Relaxed structures from a DFT study of interstitial H at the As core of the 90° Shockley partial in GaAs (F-43m)

They can include metastable forms and reference structures, such as a clean host or a free molecule. Learned potentials proposed many of the starting structures, and made any amorphous part.

The defect in the dipole's cell (As288Ga288H, charge -2, net moment 1 μB), relaxed in r2SCAN:
577
Lattice="19.6274 -19.6999 0.0151 21.968 19.6999 -0.0305 0 0 16.0337" pbc="T T T"
Ga 22.713 -15.999 0.009
Ga 17.978 -12.73 0.007
As 10.973 -10.281 0.012
As 17.959 -10.267 0.005
Ga 20.28 -9.444 0.003
As 20.32 -6.986 0.005
As 27.197 -6.99 -0.004
Ga 22.638 -6.156 0.001
Ga 29.5 -6.203 0.009
Ga 8.6 -6.12 0.012
As 29.559 -3.766 0.014
As 36.27 -3.831 0.034
As 8.51 -3.661 0.014
As 22.755 -3.7 0.004
Ga 3.821 -2.865 0.009
Ga 18.19 -2.879 0
Ga 25.073 -2.862 -0.004
As 18.525 -0.434 0
As 25.344 -0.411 -0.004
As 38.298 -0.448 0.003
Ga 1.127 0.412 0.018
As 35.405 2.761 -0.014
As 21.131 2.862 -0.003
As 28.092 2.86 0.005
Ga 30.499 3.621 0.05
Ga 16.638 3.746 -0.003
Ga 23.461 3.701 -0.001
As 30.564 6.107 0.02
As 16.709 6.181 -0.002
As 23.577 6.158 -0.004
Ga 32.916 6.916 -0.012
Ga 19.005 6.983 -0.008
Ga 25.906 6.979 0.001
As 19.028 9.427 -0.007
As 25.945 9.44 -0.007
Ga 14.431 10.219 0.009
Ga 21.324 10.26 -0.013
Ga 28.272 10.263 0.001
As 14.411 12.653 0.037
As 21.29 12.713 -0.019
As 28.25 12.727 -0.013
Ga 16.706 13.444 0.006
Ga 23.59 13.542 -0.019
As 23.488 15.996 -0.028
Ga 18.876 16.788 -0.012
Ga 31.846 -2.965 0.115
As 3.468 -0.414 0.075
Ga 35.988 0.333 0.075
Ga 7.916 0.4 0.054
As 32.179 -0.572 0.313
Ga 13.886 0.617 0.27
Ga 11.643 0.611 1.304
As 12.244 -3.575 1.85
Ga 12.18 -6.059 1.939
As 34.657 -0.537 1.881
As 10.964 2.933 1.894
Ga 8.702 7.022 1.942
As 16.969 -16.832 2.004
Ga 19.269 -15.994 2.011
As 19.162 -13.54 2.009
As 26.044 -13.501 1.986
Ga 14.452 -12.769 2.012
Ga 21.467 -12.719 2.007
As 14.459 -10.28 2.004
As 21.435 -10.264 2.006
As 28.31 -10.248 1.984
Ga 30.621 -9.49 1.994
Ga 9.816 -9.402 2.02
Ga 16.792 -9.447 2.012
Ga 23.738 -9.432 2.005
As 30.618 -7.067 1.996
As 16.837 -6.976 2.018
As 23.768 -6.982 2.005
As 9.831 -6.906 2.01
Ga 19.174 -6.161 2.012
Ga 26.074 -6.168 1.999
As 5.036 -3.667 2.022
As 19.3 -3.702 2.021
As 26.161 -3.717 1.998
Ga 21.637 -2.866 2.01
Ga 28.464 -2.915 2
Ga 35.125 -2.924 2.001
Ga 14.686 -2.816 1.979
As 28.687 -0.459 1.965
As 21.911 -0.415 2.019
Ga 17.496 0.402 2.033
Ga 24.242 0.432 1.998
Ga 39.35 0.421 2.003
As 4.235 2.873 1.998
As 17.71 2.859 2.002
As 24.6 2.876 2.009
Ga 34.135 3.52 1.994
Ga 20.013 3.689 2.005
Ga 26.969 3.689 2.022
Ga 6.489 3.758 1.959
Ga 13.207 3.822 1.966
As 34.087 6.039 1.985
As 20.126 6.144 1.998
As 13.266 6.241 1.995
As 27.068 6.155 2.01
Ga 29.421 6.948 2.032
Ga 15.572 6.984 2.001
Ga 22.433 6.982 2
As 15.583 9.417 2.007
As 22.475 9.44 1.994
As 29.456 9.436 2.007
Ga 17.88 10.222 2.003
Ga 24.788 10.273 1.996
As 17.855 12.66 2.007
As 24.768 12.733 1.989
Ga 20.132 13.514 1.991
Ga 27.084 13.573 1.994
As 20.037 15.963 1.985
Ga 22.309 16.809 1.981
As 22.023 19.268 1.996
Ga 32.899 -6.247 2.07
As 32.875 -3.818 2.139
Ga 7.355 -2.791 2.061
As 15.206 -0.405 2.06
Ga 4.663 0.426 2.064
As 31.675 2.739 2.065
As 7.045 -0.336 2.201
Ga 31.002 0.329 2.237
As 11.754 -0.363 3.632
Ga 35.844 0.38 3.828
Ga 11.195 -2.754 3.911
Ga 9.853 3.808 3.923
As 9.844 6.239 3.939
As 20.434 -16.826 4.018
Ga 22.725 -15.995 4.02
As 15.675 -13.55 4.011
As 22.615 -13.544 4.013
Ga 17.993 -12.724 4.013
Ga 24.906 -12.718 4.006
As 10.978 -10.274 4.018
As 17.97 -10.264 4.012
As 24.866 -10.272 4.006
Ga 27.162 -9.469 3.994
Ga 13.301 -9.4 4
Ga 20.288 -9.444 4.011
As 20.329 -6.987 4.011
As 27.164 -7.037 4.002
As 13.324 -6.908 3.98
Ga 29.474 -6.316 3.997
Ga 22.643 -6.155 4.009
Ga 15.68 -6.118 4.021
Ga 8.679 -6.005 4.021
As 29.469 -3.906 3.984
As 36.26 -3.767 3.996
As 15.776 -3.651 4.032
As 22.761 -3.701 4.009
As 8.707 -3.496 4.028
Ga 3.801 -2.875 4.018
Ga 18.158 -2.858 4.024
Ga 25.077 -2.873 4.004
As 3.474 -0.419 4.023
As 25.326 -0.42 4.006
As 38.203 -0.434 3.961
Ga 1.163 0.423 4.009
Ga 14.051 0.393 4.048
Ga 27.635 0.394 3.954
As 28.133 2.826 4.024
As 35.43 2.826 3.982
As 14.277 2.868 3.955
As 21.136 2.865 4.012
As 7.569 3.001 3.99
Ga 16.574 3.676 3.998
Ga 23.465 3.707 4.011
Ga 37.745 3.689 3.975
As 16.679 6.129 4.001
As 30.589 6.08 4.046
As 23.586 6.168 4.004
Ga 18.981 6.947 4.002
Ga 32.934 6.926 3.993
Ga 12.136 7.025 3.998
Ga 25.915 6.999 4.006
As 19.02 9.396 4
As 12.132 9.451 4.002
As 25.967 9.467 3.999
Ga 14.442 10.209 4.013
Ga 21.314 10.243 3.999
Ga 28.299 10.308 4
As 14.429 12.636 4.03
As 21.287 12.697 3.994
As 28.31 12.791 3.993
Ga 16.7 13.489 3.998
Ga 23.584 13.531 3.993
As 23.479 15.983 3.987
Ga 18.88 16.811 3.978
As 18.496 -0.413 4.09
Ga 20.835 0.415 4.052
Ga 30.573 3.579 4.079
Ga 31.695 -3.034 4.151
Ga 8.077 0.614 4.289
As 31.183 -0.631 4.619
Ga 10.313 0.603 5.327
As 28.914 -0.604 5.777
As 34.867 -0.474 5.856
As 10.936 2.929 5.905
As 16.962 -16.831 6.019
Ga 19.267 -16 6.024
As 19.159 -13.542 6.022
As 26.041 -13.498 6.025
Ga 14.502 -12.714 6.014
Ga 21.466 -12.722 6.021
As 21.433 -10.266 6.018
As 28.311 -10.251 5.999
As 14.483 -10.243 6.003
Ga 30.614 -9.468 6.023
Ga 9.817 -9.4 6.02
Ga 16.814 -9.431 6.015
Ga 23.736 -9.437 6.01
As 16.856 -6.97 6.011
As 23.765 -6.987 6.014
As 30.612 -7.04 6.026
As 9.831 -6.906 6.023
Ga 32.915 -6.282 6.049
Ga 19.191 -6.157 6.016
Ga 26.073 -6.188 6.01
Ga 12.177 -6.059 6.005
As 5.012 -3.696 6.014
As 19.32 -3.702 6.015
As 26.15 -3.742 6.011
As 12.231 -3.571 6.004
Ga 28.457 -3.004 5.977
Ga 21.659 -2.867 6.019
Ga 35.107 -2.939 5.978
Ga 7.317 -2.811 6.013
As 21.978 -0.42 6.034
Ga 24.299 0.434 6.028
Ga 39.322 0.418 5.962
As 4.229 2.88 6.016
As 17.683 2.858 6.013
As 24.611 2.882 6.013
Ga 13.226 3.719 5.969
Ga 20 3.679 6.01
Ga 26.972 3.697 5.999
Ga 34.24 3.669 6.008
Ga 6.493 3.761 6.02
As 20.119 6.136 6.008
As 34.15 6.139 5.998
As 13.252 6.168 5.989
As 27.071 6.162 6.007
Ga 8.707 7.011 5.962
Ga 15.554 6.955 6.003
Ga 22.428 6.975 6.005
Ga 29.419 6.971 6.019
As 15.579 9.393 6.01
As 22.471 9.432 6.003
As 29.454 9.451 6.006
Ga 17.874 10.214 5.997
Ga 24.783 10.262 6.001
As 17.854 12.656 5.986
As 24.76 12.719 5.996
Ga 20.131 13.521 5.994
Ga 27.073 13.552 5.991
As 20.035 15.974 5.982
Ga 22.311 16.821 5.99
As 22.034 19.283 5.987
As 32.888 -3.855 6.088
Ga 14.64 -2.787 6.059
As 6.764 -0.4 6.097
Ga 4.486 0.417 6.063
Ga 17.31 0.414 6.085
As 31.91 2.805 6.092
As 14.919 -0.335 6.203
Ga 32.612 0.411 6.297
As 10.205 -0.388 7.635
Ga 35.956 0.376 7.841
Ga 10.82 -2.777 7.912
Ga 27.927 0.419 7.942
Ga 9.868 3.778 7.926
As 20.426 -16.827 8.036
Ga 22.715 -15.995 8.033
As 15.673 -13.543 8.025
As 22.62 -13.537 8.027
Ga 17.992 -12.718 8.028
Ga 24.902 -12.672 8.018
As 10.98 -10.258 8.029
As 17.969 -10.255 8.025
As 24.881 -10.229 8.017
Ga 13.313 -9.424 8.012
Ga 20.29 -9.436 8.024
Ga 27.185 -9.423 8.004
As 20.332 -6.977 8.025
As 27.212 -6.977 8.016
As 13.357 -6.949 7.989
Ga 29.52 -6.182 8.03
Ga 8.601 -6.119 8.03
Ga 15.706 -6.145 8.018
Ga 22.653 -6.149 8.023
As 36.259 -3.812 7.962
As 8.511 -3.661 8.034
As 15.835 -3.689 8.014
As 22.783 -3.69 8.024
As 29.579 -3.729 8.023
Ga 3.824 -2.864 8.032
Ga 18.196 -2.873 8.024
Ga 25.11 -2.857 8.019
As 18.533 -0.429 8.025
As 25.52 -0.416 7.959
As 38.258 -0.444 7.971
Ga 20.858 0.414 8.02
As 35.435 2.811 8.007
As 7.626 2.883 8
As 21.133 2.864 8.015
As 28.182 2.865 7.975
As 14.352 3 8.007
Ga 30.592 3.625 8.046
Ga 23.463 3.703 8.011
Ga 37.744 3.693 8.004
Ga 16.633 3.75 8.015
As 30.594 6.112 8.011
As 9.837 6.213 7.962
As 16.706 6.184 8.014
As 23.577 6.16 8.011
Ga 32.936 6.948 8.002
Ga 12.133 6.994 7.991
Ga 19.002 6.983 8.008
Ga 25.907 6.979 8.01
As 12.13 9.425 8.003
As 19.029 9.426 8.005
As 25.946 9.441 8.007
Ga 14.438 10.192 8.014
Ga 21.323 10.261 8.005
Ga 28.272 10.268 8.009
As 14.424 12.619 8.032
As 21.292 12.713 8
As 28.25 12.731 8.002
Ga 16.704 13.451 7.981
Ga 23.592 13.543 8.001
As 23.492 15.996 7.996
Ga 18.872 16.791 7.981
Ga 31.906 -3.023 8.149
As 3.473 -0.413 8.106
Ga 1.136 0.416 8.059
Ga 7.917 0.401 8.076
Ga 13.881 0.618 8.29
As 32.455 -0.627 8.545
Ga 11.641 0.611 9.323
As 34.74 -0.664 9.672
As 12.244 -3.573 9.869
As 10.963 2.933 9.912
As 16.961 -16.838 10.036
Ga 19.265 -15.996 10.04
As 19.159 -13.541 10.032
As 26.044 -13.498 10.006
Ga 14.456 -12.764 10.029
Ga 21.466 -12.716 10.029
As 14.463 -10.276 10.024
As 21.441 -10.26 10.026
As 28.306 -10.243 10.006
Ga 30.61 -9.478 10.021
Ga 9.819 -9.399 10.04
Ga 16.796 -9.443 10.031
Ga 23.745 -9.423 10.026
As 16.844 -6.972 10.036
As 23.786 -6.971 10.025
As 30.606 -7.05 10.032
As 9.833 -6.904 10.03
Ga 19.182 -6.157 10.031
Ga 12.181 -6.057 9.959
Ga 26.095 -6.149 10.022
As 5.036 -3.669 10.043
As 19.317 -3.696 10.037
As 26.206 -3.695 10.024
Ga 35.122 -3.08 9.975
Ga 21.66 -2.859 10.027
Ga 28.522 -2.892 10.043
Ga 14.686 -2.815 9.997
As 21.99 -0.412 10.017
As 28.844 -0.444 10.015
Ga 17.493 0.407 10.049
Ga 24.36 0.42 9.984
Ga 39.275 0.406 10.012
As 4.238 2.874 10.02
As 17.709 2.865 10.019
As 24.625 2.873 10.002
Ga 34.105 3.545 10.003
Ga 20.012 3.694 10.02
Ga 26.993 3.674 10.001
Ga 6.489 3.76 9.979
Ga 13.205 3.822 9.984
As 20.124 6.149 10.015
As 27.079 6.146 10.003
As 34.09 6.056 10
As 13.266 6.24 10.014
Ga 8.701 7.025 9.963
Ga 15.572 6.983 10.02
Ga 22.433 6.984 10.015
Ga 29.425 6.961 10.019
As 15.583 9.415 10.026
As 22.474 9.441 10.012
As 29.457 9.444 10.01
Ga 17.877 10.223 10.008
Ga 24.788 10.272 10.011
As 17.848 12.662 9.995
As 24.767 12.732 10.008
Ga 20.125 13.518 10.003
Ga 27.084 13.57 10.012
As 20.022 15.968 9.99
Ga 22.296 16.813 9.994
As 21.971 19.269 10.008
Ga 32.916 -6.335 10.072
As 32.889 -3.933 10.148
Ga 7.354 -2.792 10.081
As 15.205 -0.404 10.077
Ga 4.664 0.426 10.091
As 31.668 2.788 10.089
As 7.046 -0.336 10.223
Ga 31.14 0.363 10.334
As 11.754 -0.364 11.65
Ga 35.565 0.329 11.85
Ga 11.195 -2.754 11.929
As 38.059 -0.443 11.939
Ga 9.854 3.808 11.941
As 20.436 -16.827 12.037
Ga 22.726 -15.991 12.04
As 15.643 -13.588 12.031
As 22.62 -13.537 12.032
Ga 17.969 -12.745 12.034
Ga 24.912 -12.702 12.025
As 10.979 -10.281 12.039
As 17.96 -10.28 12.03
As 24.883 -10.25 12.026
Ga 13.298 -9.406 12.021
Ga 20.282 -9.45 12.029
Ga 27.18 -9.427 12.016
As 20.333 -6.99 12.028
As 27.204 -6.984 12.026
As 13.324 -6.912 11.999
Ga 29.509 -6.194 12.037
Ga 15.679 -6.12 12.037
Ga 22.65 -6.149 12.027
Ga 8.678 -6.007 12.04
As 29.577 -3.755 12.047
As 36.27 -3.82 12.001
As 15.779 -3.652 12.047
As 22.784 -3.694 12.026
As 8.707 -3.498 12.046
Ga 3.792 -2.877 12.034
Ga 18.162 -2.857 12.035
Ga 25.108 -2.858 12.029
As 3.452 -0.422 12.036
As 25.412 -0.41 12.021
Ga 1.131 0.415 12.019
Ga 20.86 0.413 12.038
Ga 27.75 0.423 12.025
As 35.337 2.781 12.002
As 14.279 2.868 11.972
As 21.146 2.865 12.018
As 28.117 2.866 12.031
As 7.572 3.001 12.007
Ga 37.692 3.641 12.001
Ga 16.575 3.68 12.016
Ga 23.478 3.7 12.012
As 16.679 6.134 12.022
As 30.568 6.131 12.043
As 9.844 6.239 11.956
As 23.591 6.162 12.012
Ga 32.926 6.917 12.018
Ga 12.134 7.025 12.015
Ga 18.98 6.956 12.019
Ga 25.923 6.988 12.01
As 12.13 9.45 12.018
As 19.013 9.406 12.015
As 25.969 9.458 12.009
Ga 14.442 10.197 12.04
Ga 21.31 10.247 12.015
Ga 28.3 10.302 12.014
As 21.277 12.701 12.01
As 28.31 12.786 12.009
Ga 16.704 13.448 12.003
Ga 23.577 13.531 12.008
As 23.466 15.984 12.001
Ga 18.866 16.817 11.984
Ga 31.846 -2.887 12.114
As 18.512 -0.413 12.091
Ga 14.051 0.393 12.063
Ga 30.513 3.659 12.084
As 14.428 12.617 12.064
As 32.335 -0.522 12.196
Ga 8.08 0.613 12.307
Ga 10.315 0.604 13.345
As 10.939 2.929 13.922
As 16.94 -16.85 14.031
Ga 19.251 -16.01 14.035
As 19.15 -13.552 14.037
As 26.043 -13.496 14.041
Ga 14.445 -12.778 14.033
Ga 21.46 -12.724 14.036
As 14.458 -10.288 14.019
As 21.434 -10.265 14.034
As 28.313 -10.245 14.015
Ga 16.791 -9.457 14.03
Ga 30.613 -9.457 14.033
Ga 9.816 -9.406 14.04
Ga 23.739 -9.426 14.026
As 16.845 -6.99 14.025
As 23.777 -6.974 14.031
As 30.616 -7.029 14.041
As 9.83 -6.911 14.041
Ga 19.18 -6.168 14.029
Ga 12.176 -6.062 14.022
Ga 26.086 -6.15 14.029
As 5.009 -3.7 14.027
As 19.314 -3.71 14.025
As 26.193 -3.698 14.038
As 12.231 -3.572 14.02
Ga 35.167 -3.087 14.041
Ga 21.652 -2.873 14.025
Ga 28.505 -2.883 14.043
Ga 7.314 -2.813 14.028
As 35.149 -0.648 14.042
As 21.967 -0.424 14.03
As 28.818 -0.442 14.047
Ga 24.284 0.432 14.013
Ga 39.242 0.391 13.953
As 4.232 2.879 14.03
As 17.689 2.858 14.026
As 24.6 2.88 14.026
Ga 34.082 3.504 14.041
Ga 13.229 3.718 13.985
Ga 20.008 3.679 14.02
Ga 26.955 3.705 14.03
Ga 6.495 3.763 14.035
As 34.085 6.028 14.021
As 20.122 6.138 14.021
As 13.255 6.167 14.003
As 27.064 6.167 14.026
Ga 8.707 7.016 13.976
Ga 15.554 6.96 14.027
Ga 22.433 6.97 14.018
Ga 29.41 6.975 14.046
As 15.577 9.399 14.042
As 22.471 9.429 14.016
As 29.45 9.453 14.027
Ga 17.872 10.219 14.021
Ga 24.785 10.256 14.014
As 17.843 12.661 14.019
As 24.757 12.714 14.009
Ga 20.12 13.525 14.011
Ga 27.071 13.546 14.007
As 20.016 15.98 13.999
Ga 22.294 16.821 14.003
As 21.984 19.28 13.989
Ga 32.913 -6.252 14.075
As 32.887 -3.833 14.111
Ga 14.641 -2.787 14.073
As 6.76 -0.402 14.108
Ga 4.482 0.415 14.069
Ga 17.318 0.413 14.089
As 31.651 2.751 14.091
As 14.925 -0.336 14.215
Ga 31.201 0.279 14.175
H 33.715 -0.406 14.433
As 10.205 -0.388 15.651
Ga 10.82 -2.778 15.927
Ga 9.869 3.778 15.941
As 20.424 -16.831 16.041
As 15.657 -13.562 16.039
As 22.617 -13.541 16.039
Ga 24.899 -12.677 16.032
As 24.875 -10.235 16.032
Ga 13.303 -9.44 16.025
Ga 27.178 -9.431 16.018
As 13.352 -6.961 16.003
Ga 15.7 -6.153 16.031
As 15.83 -3.695 16.028
Ga 20.845 0.413 16.021
Ga 27.669 0.425 15.989
As 7.627 2.882 16.014
As 14.355 3 16.022
Ga 37.709 3.675 16.008
As 9.839 6.213 15.975
Ga 12.136 6.992 16.003
As 12.133 9.423 16.009
